Relaxed surfaces of Ti5C3O2 (C2/m)

Miller indices refer to the conventional cell with roughly a = 5.3 Å, b = 15.2 Å, c = 5.3 Å, beta = 109.3°. A slab's termination, or an adsorbate's site, needn't be the most stable one. Unless it was free, the lattice is the bulk crystal's, which may come from another functional.

A (11-1) slab with C2Ti6O4 beyond the crystal's formula (C14O12Ti26), relaxed in r2SCAN:
52
Lattice="6.1217 0 0 -1.503 7.8801 0 0 0 25.4615" pbc="T T F"
O 3.133 3.264 7.508
Ti 1.56 4.399 7.939
Ti 4.642 4.389 8.006
C -0.013 5.821 8.108
O 3.029 5.902 8.202
Ti 1.437 7.246 8.686
Ti 4.642 7.242 8.713
C 1.475 0.839 8.889
O 4.585 0.869 9.01
Ti 2.917 2.213 9.322
Ti 0.059 2.21 9.378
C 1.503 3.759 9.813
O 4.602 3.758 9.844
Ti 0.028 5.292 10.261
Ti 2.98 5.274 10.314
C 1.496 6.702 10.68
C 4.566 6.699 10.664
Ti 1.515 0.257 11.043
Ti 4.478 0.244 11.094
C 3.013 1.738 11.454
O -0.051 1.782 11.487
Ti 1.563 3.2 11.773
Ti 4.446 3.179 11.977
O -0.047 4.588 12.308
C 2.999 4.627 12.323
Ti 1.556 6.1 12.738
Ti 4.456 6.117 12.723
C 3.013 7.59 13.138
O -0.063 7.629 13.154
Ti 3.069 1.158 13.484
Ti -0.17 1.137 13.689
O 1.445 2.555 13.975
C 4.502 2.599 14.007
Ti -0.122 4.08 14.419
Ti 3.037 4.092 14.368
C 1.446 5.518 14.797
C 4.516 5.515 14.781
Ti 3.032 6.943 15.147
Ti -0.138 6.925 15.2
C -0.109 0.577 15.648
O 2.913 0.578 15.618
Ti 1.334 2.127 16.084
Ti 4.598 2.124 16.139
O 2.93 3.468 16.452
C -0.081 3.498 16.573
Ti 1.37 4.975 16.749
Ti 4.575 4.971 16.775
O 2.983 6.315 17.26
C -0.096 6.396 17.353
Ti 1.37 7.828 17.456
Ti 4.452 7.818 17.523
O 4.382 1.073 17.953

A (11-1) slab with Ti2O2 beyond the crystal's formula (C18O14Ti32), relaxed in r2SCAN:
64
Lattice="6.1217 0 0 -1.503 7.8801 0 0 0 27.9996" pbc="T T F"
O 3.056 6.188 7.438
Ti 1.534 7.313 7.947
Ti 4.528 7.328 7.971
C 1.488 0.889 8.126
O 4.564 0.904 8.265
Ti 0.108 2.293 8.745
Ti 2.963 2.282 8.748
O 4.602 3.713 9.045
C 1.476 3.754 8.953
Ti 2.976 5.22 9.377
Ti -0.001 5.185 9.463
C 1.483 6.661 9.844
C 4.565 6.693 9.838
Ti 1.529 0.227 10.272
Ti 4.475 0.216 10.323
C 3.001 1.72 10.69
O -0.043 1.782 10.681
Ti 1.577 3.225 11.075
Ti 4.43 3.184 11.163
O -0.058 4.617 11.485
C 3.009 4.653 11.478
Ti 1.551 6.098 11.914
Ti 4.452 6.105 11.874
O -0.057 7.589 12.361
C 3.004 7.566 12.365
Ti 3.054 1.167 12.669
Ti -0.172 1.11 12.838
O 1.449 2.555 13.157
C 4.513 2.605 13.182
Ti 3.02 4.117 13.538
Ti -0.124 4.103 13.648
C 1.448 5.518 14
C 4.509 5.518 14
Ti 3.02 6.933 14.352
Ti -0.123 6.919 14.461
O 2.95 0.6 14.843
C 6.008 0.551 14.818
Ti 4.572 2.046 15.161
Ti 1.345 1.989 15.331
O 2.953 3.447 15.638
C -0.107 3.47 15.634
Ti 1.345 4.938 16.085
Ti 4.566 4.931 16.125
C -0.113 6.383 16.521
O 2.954 6.419 16.514
Ti 4.588 7.852 16.837
Ti 1.319 7.811 16.924
C 1.399 1.435 17.31
O 4.442 1.374 17.318
Ti -0.076 2.94 17.677
Ti 2.87 2.929 17.728
C 4.453 4.343 18.161
C 1.414 4.375 18.156
Ti 2.898 5.851 18.536
Ti -0.08 5.815 18.622
C 1.42 7.282 19.047
O 4.416 7.323 18.954
Ti 1.436 0.874 19.251
Ti 4.292 0.863 19.255
O -0.165 2.252 19.735
C 2.911 2.266 19.874
Ti 4.49 3.708 20.029
Ti 1.362 3.723 20.053
O -0.159 4.848 20.562

A (11-1) slab with C2Ti10O8 beyond the crystal's formula (C26O24Ti50), relaxed in r2SCAN:
100
Lattice="6.1217 0 0 -3.006 15.7602 0 0 0 25.4615" pbc="T T F"
O 3.117 3.292 7.501
O 1.535 10.976 7.523
Ti 1.544 4.422 7.932
Ti 0.455 12.322 7.859
Ti 4.622 4.412 8.002
C -0.027 5.855 8.114
O 3.023 5.928 8.206
O 1.495 13.883 8.162
Ti 1.424 7.274 8.702
Ti 4.633 7.278 8.737
Ti 3.045 15.173 8.727
Ti -0.015 15.223 8.75
C 1.45 0.816 8.86
C -0.046 8.755 8.946
O 4.575 0.843 9.007
O 3.082 8.757 9.027
Ti 2.895 2.23 9.323
Ti 1.447 10.161 9.325
Ti 0.056 2.23 9.374
Ti -1.461 10.141 9.492
C 0.001 11.664 9.735
C 1.49 3.776 9.807
O 4.587 3.769 9.835
O 3.127 11.603 9.957
Ti -1.504 13.101 10.222
Ti 0.021 5.305 10.258
Ti 2.969 5.286 10.305
Ti 1.509 13.105 10.299
C 3.058 14.569 10.635
C 1.492 6.713 10.685
C 4.564 6.711 10.672
C -0.018 14.556 10.678
Ti 1.506 0.247 11.035
Ti 4.472 0.226 11.101
Ti 0.02 8.143 11.061
Ti 2.968 8.131 11.104
C 3.005 1.739 11.444
O -0.061 1.78 11.476
C 1.511 9.622 11.484
O -1.535 9.667 11.483
Ti 1.553 3.2 11.756
Ti 0.06 11.104 11.751
Ti 4.432 3.178 11.951
Ti 2.936 11.069 11.986
O -0.049 4.579 12.299
C 2.994 4.626 12.314
O -1.546 12.486 12.302
C 1.503 12.516 12.314
Ti 1.557 6.104 12.732
Ti 4.455 6.113 12.73
Ti 0.041 13.977 12.747
Ti 2.966 14 12.714
C 3.018 7.591 13.147
C 1.503 15.461 13.147
O -0.06 7.637 13.163
O -1.57 15.491 13.159
Ti 3.076 1.148 13.476
Ti 1.58 9.039 13.51
Ti -0.169 1.113 13.711
Ti -1.662 9.016 13.705
O 1.425 2.55 13.979
C 4.501 2.595 13.977
O -0.049 10.437 13.986
C 3.007 10.477 14.018
Ti -0.13 4.074 14.4
Ti 3.044 4.086 14.357
Ti -1.615 11.97 14.426
Ti 1.54 11.991 14.36
C 1.448 5.506 14.79
C 4.52 5.504 14.776
C -0.052 13.408 14.827
C 3.024 13.421 14.784
Ti -0.131 6.912 15.203
Ti 3.043 6.931 15.157
Ti -1.612 14.876 15.24
Ti 1.497 14.873 15.163
O 2.885 0.614 15.505
O 1.425 8.448 15.627
C 6.011 0.553 15.727
C -1.599 8.44 15.654
Ti 1.352 2.076 15.969
Ti 4.565 2.056 16.136
Ti -0.166 9.987 16.087
Ti 3.117 9.987 16.139
O 2.93 3.46 16.435
C -0.063 3.462 16.515
O 1.437 11.374 16.455
C -1.56 11.401 16.602
Ti 1.379 4.939 16.725
Ti -0.039 12.804 16.734
Ti 3.021 12.754 16.711
Ti 4.589 4.943 16.76
O 2.989 6.289 17.256
C -0.083 6.362 17.348
O 1.511 14.094 17.299
Ti 1.39 7.805 17.459
Ti 4.468 7.795 17.53
Ti 2.551 15.655 17.603
O 4.477 1.241 17.938
O 2.895 8.925 17.961

A (11-1) slab with Ti4O4 beyond the crystal's formula (C30O24Ti54), relaxed in r2SCAN:
108
Lattice="8.0221 0 0 2.2939 12.0266 0 0 0 26.2543" pbc="T T F"
Ti 2.654 4.049 7.48
C 4.077 5.331 7.714
O 3.616 2.419 7.795
O 4.933 8.385 7.898
Ti 5.58 6.542 8.258
Ti 6.319 9.665 8.333
Ti 4.642 0.663 8.416
Ti 5.259 3.68 8.351
O 6.381 1.912 8.535
C 6.891 4.952 8.517
C 8.008 10.977 8.499
O 7.537 7.982 8.618
Ti 7.392 0.112 9.113
Ti 7.982 3.216 9.079
Ti 8.51 6.149 9.094
Ti 9.136 9.283 9.079
C 1.697 4.38 9.281
C 2.842 10.426 9.281
O 1.157 1.332 9.446
O 2.258 7.399 9.419
Ti 3.388 5.534 9.705
Ti 3.915 8.739 9.7
Ti 2.819 2.653 9.843
Ti 4.448 11.545 9.781
O 3.953 0.809 10.25
C 4.583 3.82 10.249
O 5.104 6.802 10.189
C 5.7 9.852 10.205
Ti 5.77 2.087 10.733
Ti 6.337 4.997 10.658
Ti 6.903 8.125 10.698
Ti 7.489 11.025 10.659
C 8.015 6.288 11.03
C 6.875 0.274 11.075
C 7.47 3.288 11.069
C 8.584 9.311 11.071
Ti 1.172 4.479 11.364
Ti 2.256 10.494 11.434
Ti 0.541 1.553 11.526
Ti 1.69 7.596 11.474
C 3.434 8.741 11.843
C 2.289 2.732 11.905
O 2.891 5.729 11.887
O 4.052 11.745 11.889
Ti 4.026 3.878 12.216
Ti 5.131 9.89 12.164
Ti 3.449 1.056 12.378
Ti 4.568 7.055 12.354
C 5.144 2.2 12.736
O 5.683 5.202 12.708
C 6.271 8.202 12.698
O 6.802 11.212 12.706
Ti 6.321 0.49 13.121
Ti 6.848 3.351 13.141
Ti 7.467 6.495 13.114
Ti 7.994 9.356 13.133
O 8.632 4.644 13.546
C 9.171 7.645 13.518
O 9.807 10.66 13.549
C 8.044 1.643 13.556
Ti 1.725 2.79 13.901
Ti 2.844 8.789 13.876
Ti 2.267 5.967 14.038
Ti 3.456 11.982 14.091
C 4.004 7.113 14.35
C 2.859 1.104 14.411
O 3.402 4.116 14.367
O 4.534 10.127 14.365
Ti 5.752 8.293 14.728
Ti 4.603 2.249 14.78
Ti 6.331 11.378 14.82
Ti 5.121 5.367 14.89
C 5.731 0.534 15.184
C 6.3 3.557 15.224
C 6.845 6.558 15.186
C 7.44 9.571 15.18
Ti 8.545 7.758 15.521
Ti 7.412 1.721 15.557
Ti 7.978 4.849 15.596
Ti 9.12 10.847 15.596
C 1.71 6.026 16.006
O 2.34 9.036 16.004
C 2.886 12.02 16.049
O 1.189 3.043 16.066
Ti 3.474 7.192 16.411
Ti 2.905 4.311 16.55
Ti 4.138 10.327 16.473
Ti 2.378 1.106 16.554
O 4.035 2.447 16.836
O 5.136 8.513 16.809
C 4.596 5.465 16.973
C 5.745 11.445 16.974
Ti 6.923 9.733 17.141
Ti 5.179 0.562 17.175
Ti 5.804 3.696 17.161
Ti 6.333 6.629 17.175
O 6.778 1.863 17.636
C 7.424 4.894 17.737
O 7.934 7.933 17.719
Ti 9.673 9.182 17.839
C 8.601 10.895 17.756
Ti 7.996 0.18 17.921
Ti 9.056 6.166 17.903
Ti 0.713 3.303 17.996
O 1.36 1.461 18.356
C 2.215 4.514 18.54
O 2.677 7.426 18.46
Ti 3.639 5.796 18.774

A (11-1) slab with C2Ti10O6 beyond the crystal's formula (C26O22Ti50), relaxed in r2SCAN:
98
Lattice="8.0221 0 0 2.2939 12.0266 0 0 0 25.4615" pbc="T T F"
O 3.755 2.279 7.474
Ti 5.198 3.425 7.909
Ti 6.549 9.727 7.928
Ti 4.626 0.619 8.034
O 6.452 1.932 8.109
C 8.086 10.94 8.123
O 7.593 8.013 8.179
Ti 7.421 0.095 8.717
Ti 8.085 3.158 8.731
Ti 8.623 6.23 8.726
Ti 9.191 9.25 8.728
C 1.682 4.449 8.862
C 2.887 10.38 8.919
O 1.141 1.348 9.006
O 2.306 7.368 9.025
Ti 2.797 2.748 9.343
Ti 4.481 11.505 9.353
Ti 3.36 5.539 9.452
Ti 3.927 8.653 9.535
C 4.583 3.84 9.76
C 5.714 9.82 9.772
O 3.958 0.774 9.853
O 5.074 6.842 9.921
Ti 6.277 5.058 10.222
Ti 5.764 2.116 10.308
Ti 6.868 8.082 10.256
Ti 7.494 10.987 10.275
C 8.005 6.293 10.63
C 6.886 0.278 10.666
C 7.443 3.313 10.671
C 8.595 9.292 10.703
Ti 1.104 4.484 11.033
Ti 0.554 1.577 11.087
Ti 1.651 7.58 11.13
Ti 2.272 10.5 11.063
C 2.293 2.739 11.44
O 2.902 5.725 11.468
C 3.427 8.744 11.501
O 4.057 11.739 11.473
Ti 4.011 3.896 11.734
Ti 5.185 9.895 11.779
Ti 3.428 1.053 11.963
Ti 4.593 7.063 11.995
C 5.136 2.204 12.306
O 5.671 5.196 12.297
C 6.281 8.203 12.311
O 6.813 11.21 12.303
Ti 6.335 0.49 12.712
Ti 6.864 3.347 12.748
Ti 7.451 6.498 12.714
Ti 7.98 9.356 12.75
C 8.034 1.642 13.151
O 8.644 4.65 13.164
C 9.179 7.642 13.155
O 9.796 10.662 13.159
Ti 1.7 2.782 13.466
Ti 2.865 8.793 13.498
Ti 2.281 5.95 13.728
Ti 3.402 11.977 13.682
C 2.866 1.101 13.961
O 3.39 4.121 13.994
C 4 7.107 14.022
O 4.53 10.133 13.988
Ti 4.641 2.266 14.332
Ti 5.189 5.362 14.428
Ti 5.739 8.268 14.374
Ti 6.314 11.372 14.398
C 5.72 0.553 14.758
C 6.31 3.553 14.832
C 6.872 6.533 14.791
C 7.429 9.567 14.795
Ti 7.447 1.763 15.206
Ti 8.038 4.788 15.239
Ti 8.551 7.729 15.153
Ti 9.115 10.885 15.186
O 1.219 3.004 15.54
O 2.335 9.071 15.609
C 0.578 0.025 15.69
C 1.71 6.006 15.701
Ti 2.366 1.192 15.927
Ti 2.933 4.306 16.009
Ti 3.496 7.097 16.119
Ti 4.105 10.366 16.109
O 3.986 2.478 16.437
O 5.151 8.497 16.455
C 5.7 11.492 16.543
C 4.611 5.397 16.599
Ti 5.124 0.595 16.734
Ti 5.692 3.615 16.735
Ti 6.23 6.687 16.731
Ti 6.894 9.751 16.744
O 6.722 1.832 17.283
C 8.523 10.932 17.338
O 7.863 7.913 17.353
Ti 9.689 9.226 17.427
Ti 7.766 0.119 17.534
Ti 9.117 6.42 17.553
O 2.538 7.566 17.987

A (11-1) slab with CTi5O4 beyond the crystal's formula (C28O22Ti50), relaxed in r2SCAN:
100
Lattice="6.1217 0 0 -3.006 15.7602 0 0 0 25.4615" pbc="T T F"
O 1.616 11.183 7.499
Ti 1.56 4.712 7.898
Ti 0.041 12.303 7.934
Ti 3.123 12.297 7.999
C -1.524 13.738 8.106
C 0.069 5.877 8.164
O 2.948 5.98 8.189
O 1.524 13.821 8.196
Ti 4.66 7.229 8.69
Ti 1.472 7.353 8.739
Ti -0.077 15.148 8.702
Ti 3.142 15.159 8.73
C 1.492 0.886 8.917
C -0.048 8.735 8.896
O 4.586 0.919 9.011
O 3.062 8.751 9.002
Ti 1.408 10.123 9.336
Ti -1.457 10.107 9.367
Ti 0.076 2.244 9.493
Ti 2.997 2.236 9.515
C 1.518 3.784 9.717
C -0.016 11.656 9.81
O 3.084 11.652 9.836
O 4.601 3.683 9.93
Ti -0.014 5.235 10.176
Ti 3.01 5.231 10.268
Ti -1.486 13.19 10.253
Ti 1.471 13.162 10.306
C 4.567 6.687 10.634
C 1.493 6.685 10.674
C -0.007 14.588 10.69
C 3.059 14.589 10.673
Ti 0.013 8.136 11.046
Ti 1.519 0.248 11.06
Ti 4.486 0.23 11.118
Ti 2.984 8.117 11.103
C 1.502 9.619 11.439
C 3.009 1.74 11.489
O -0.027 1.791 11.482
O -1.561 9.651 11.473
Ti 1.552 3.249 11.762
Ti 0.045 11.081 11.755
Ti 4.444 3.193 11.997
Ti 2.938 11.05 11.963
O -0.044 4.602 12.307
C 3.005 4.647 12.313
O -1.551 12.462 12.297
C 1.493 12.507 12.313
Ti 4.461 6.116 12.699
Ti 0.051 13.977 12.739
Ti 2.955 14 12.723
Ti 1.551 6.101 12.763
C 3.007 7.57 13.148
C 1.514 15.47 13.148
O -0.065 7.615 13.154
O -1.565 15.515 13.165
Ti 3.074 1.167 13.498
Ti 1.568 9.024 13.464
Ti -0.155 1.136 13.706
Ti -1.662 8.968 13.699
O 1.451 2.565 13.989
C 4.51 2.598 14.023
O -0.082 10.426 13.98
C 3.003 10.477 13.973
Ti 1.526 11.987 14.344
Ti -0.123 4.081 14.416
Ti 3.028 4.1 14.358
Ti -1.629 11.969 14.402
C 1.445 5.529 14.828
C 4.52 5.532 14.788
C -0.053 13.388 14.789
C 3.013 13.389 14.771
Ti 3.002 6.986 15.193
Ti -1.63 14.787 15.208
Ti 1.535 14.815 15.156
Ti -0.095 6.982 15.286
O 1.411 8.534 15.532
O 2.928 0.564 15.625
C -0.094 0.561 15.652
C 4.494 8.433 15.744
Ti 3.015 9.981 15.947
Ti -0.186 9.973 15.969
Ti 1.348 2.11 16.095
Ti 4.604 2.094 16.126
O 2.95 3.466 16.459
C -1.601 11.331 16.544
O 1.426 11.298 16.451
C -0.061 3.482 16.565
Ti 4.54 4.864 16.723
Ti -0.136 12.818 16.732
Ti 1.352 4.988 16.771
Ti 3.083 12.829 16.76
O 3.064 6.237 17.273
C -0.178 6.34 17.298
O 1.482 14.156 17.265
C -1.592 14.239 17.355
Ti -0.117 15.68 17.462
Ti 2.965 15.674 17.527
Ti 4.452 7.505 17.564
O 4.396 1.034 17.963

A (11-1) slab with C2Ti12O8 beyond the crystal's formula (C26O24Ti52), relaxed in r2SCAN:
102
Lattice="9.1339 0 0 2.9429 10.5627 0 0 0 26.2543" pbc="T T F"
Ti 5.121 10.238 7.519
O 6.835 9.744 7.724
O 1.308 4.202 7.867
Ti 10.765 6.013 8.299
Ti 4.713 0.928 8.36
Ti 3.11 3.554 8.382
C 5.064 2.974 8.489
O 3.562 5.639 8.528
O 6.65 0.459 8.62
Ti 6.994 2.468 9.114
Ti 5.518 4.953 9.13
Ti 4.005 7.674 9.094
Ti 11.496 10.399 9.097
C 7.528 4.487 9.325
C 4.387 9.698 9.305
O 9.071 1.792 9.442
O 6.002 7.059 9.417
Ti 9.439 3.907 9.749
Ti 1.996 1.103 9.801
Ti 6.422 9.171 9.804
Ti 8.009 6.416 9.857
C 4.033 0.622 10.234
O 2.458 3.194 10.228
C 10.055 5.902 10.154
O 8.451 8.484 10.314
Ti 10.543 7.938 10.625
Ti 6.038 0.059 10.683
Ti 4.586 2.657 10.67
Ti 2.949 5.351 10.705
C 3.433 7.387 11.046
C 11.018 10.016 11.008
C 6.537 2.104 11.098
C 4.997 4.737 11.081
Ti 3.93 9.41 11.353
Ti 8.499 1.547 11.5
Ti 7.022 4.11 11.468
Ti 5.398 6.811 11.518
O 1.499 0.928 11.904
C 9.065 3.567 11.853
O 7.557 6.22 11.864
C 5.958 8.847 11.882
Ti 9.597 5.572 12.13
Ti 3.566 0.29 12.198
Ti 1.902 3.051 12.364
Ti 7.932 8.355 12.368
O 3.946 2.366 12.72
C 2.421 5.03 12.715
O 9.982 7.647 12.671
C 8.461 10.314 12.711
Ti 4.445 4.527 13.126
Ti 2.944 7.027 13.128
Ti 10.482 9.808 13.1
Ti 6.041 1.746 13.154
C 8.062 1.24 13.544
C 4.968 6.523 13.539
O 3.443 9.187 13.534
O 6.541 3.907 13.583
Ti 8.591 3.198 13.887
Ti 5.487 8.502 13.89
Ti 0.88 0.701 14.056
Ti 6.926 5.981 14.125
O 2.947 0.063 14.35
C 1.431 2.707 14.372
O 8.966 5.333 14.39
C 7.458 7.987 14.401
Ti 1.991 4.743 14.736
Ti 9.5 7.444 14.786
Ti 8.024 10.006 14.754
Ti 3.459 2.143 14.902
C 5.505 1.538 15.246
C 3.956 4.166 15.209
C 2.392 6.817 15.173
C 9.986 9.45 15.157
Ti 4.44 6.203 15.549
Ti 7.542 0.932 15.572
Ti 5.98 3.615 15.629
Ti 2.803 8.897 15.584
O 8.072 3.069 15.941
C 0.413 0.368 16.02
O 4.93 8.359 16.026
C 6.468 5.651 16.1
Ti 8.513 5.137 16.398
Ti 0.967 2.382 16.451
Ti 7.084 7.646 16.505
Ti 5.393 10.451 16.454
O 1.387 4.494 16.837
O 7.452 9.761 16.813
C 3.002 1.856 16.949
C 8.995 7.066 16.93
Ti 1.87 6.601 17.125
Ti 9.529 9.085 17.14
Ti 5.027 1.154 17.157
Ti 3.384 3.88 17.161
O 6.93 0.532 17.634
O 3.827 5.914 17.726
C 11.459 8.579 17.766
Ti 8.866 0.063 17.894
Ti 4.279 7.999 17.872
Ti 5.757 5.541 17.956
O 6.081 7.352 18.387
O 0.554 1.81 18.53
Ti 2.268 1.316 18.735

A (11-1) slab with CTi9O6 beyond the crystal's formula (C28O24Ti54), relaxed in r2SCAN:
106
Lattice="8.0221 0 0 2.2939 12.0266 0 0 0 26.2543" pbc="T T F"
Ti 2.774 4.08 7.506
O 3.611 2.418 7.8
O 4.91 8.361 7.885
Ti 5.247 3.719 8.348
Ti 5.783 6.678 8.345
Ti 6.296 9.697 8.328
Ti 4.628 0.654 8.406
O 6.365 1.933 8.549
C 6.912 4.964 8.484
C 7.996 10.971 8.493
O 7.503 7.932 8.587
Ti 7.379 0.106 9.107
Ti 7.974 3.235 9.069
Ti 8.549 6.135 9.096
Ti 9.129 9.275 9.077
C 1.727 4.374 9.269
C 2.828 10.426 9.279
O 1.144 1.336 9.436
O 2.289 7.388 9.405
Ti 3.904 8.748 9.707
Ti 2.82 2.661 9.846
Ti 3.392 5.525 9.784
Ti 4.439 11.553 9.771
O 3.947 0.812 10.245
O 5.11 6.815 10.218
C 5.694 9.852 10.205
C 4.594 3.827 10.26
Ti 5.763 2.098 10.722
Ti 6.351 5.006 10.662
Ti 6.893 8.106 10.703
Ti 7.482 11.023 10.654
C 8.028 6.29 11.04
C 6.866 0.279 11.07
C 7.463 3.286 11.068
C 8.582 9.309 11.068
Ti 1.169 4.473 11.364
Ti 2.254 10.497 11.434
Ti 0.534 1.554 11.515
Ti 1.689 7.595 11.472
C 3.432 8.742 11.844
C 2.287 2.728 11.906
O 2.891 5.72 11.891
O 4.048 11.741 11.886
Ti 4.021 3.886 12.207
Ti 5.133 9.893 12.164
Ti 4.585 7.061 12.348
Ti 3.447 1.054 12.38
C 5.142 2.198 12.734
O 5.683 5.2 12.708
C 6.277 8.21 12.709
O 6.803 11.212 12.708
Ti 6.329 0.485 13.128
Ti 6.844 3.35 13.14
Ti 7.471 6.495 13.115
Ti 7.986 9.36 13.126
C 8.038 1.636 13.546
O 8.632 4.645 13.546
C 9.173 7.648 13.52
O 9.806 10.66 13.546
Ti 1.708 2.784 13.906
Ti 2.846 8.791 13.874
Ti 2.272 5.959 14.047
Ti 3.454 11.979 14.09
C 4.006 7.118 14.348
C 2.861 1.103 14.41
O 3.401 4.125 14.363
O 4.539 10.13 14.368
Ti 5.758 8.291 14.739
Ti 4.604 2.251 14.782
Ti 6.333 11.375 14.82
Ti 5.124 5.373 14.89
C 5.733 0.536 15.187
C 6.287 3.555 15.214
C 6.852 6.559 15.186
C 7.449 9.566 15.184
Ti 8.552 7.747 15.532
Ti 7.422 1.739 15.552
Ti 7.964 4.839 15.592
Ti 9.127 10.849 15.601
O 1.183 3.031 16.036
C 1.699 6.018 15.994
O 2.346 9.034 16.009
C 2.893 12.02 16.049
Ti 3.473 7.185 16.409
Ti 2.389 1.098 16.547
Ti 2.901 4.321 16.47
Ti 4.148 10.319 16.483
O 4.004 2.457 16.849
O 5.149 8.509 16.818
C 4.565 5.471 16.985
C 5.759 11.446 16.976
Ti 6.936 9.739 17.147
Ti 5.186 0.571 17.177
Ti 5.766 3.71 17.158
Ti 6.341 6.61 17.185
O 6.812 1.913 17.667
O 7.95 7.912 17.705
C 7.403 4.881 17.77
Ti 9.687 9.191 17.848
C 8.613 10.901 17.761
Ti 8.019 0.148 17.926
Ti 8.532 3.167 17.909
Ti 9.068 6.127 17.906
O 1.383 1.484 18.37
O 2.682 7.428 18.454
Ti 3.519 5.766 18.749
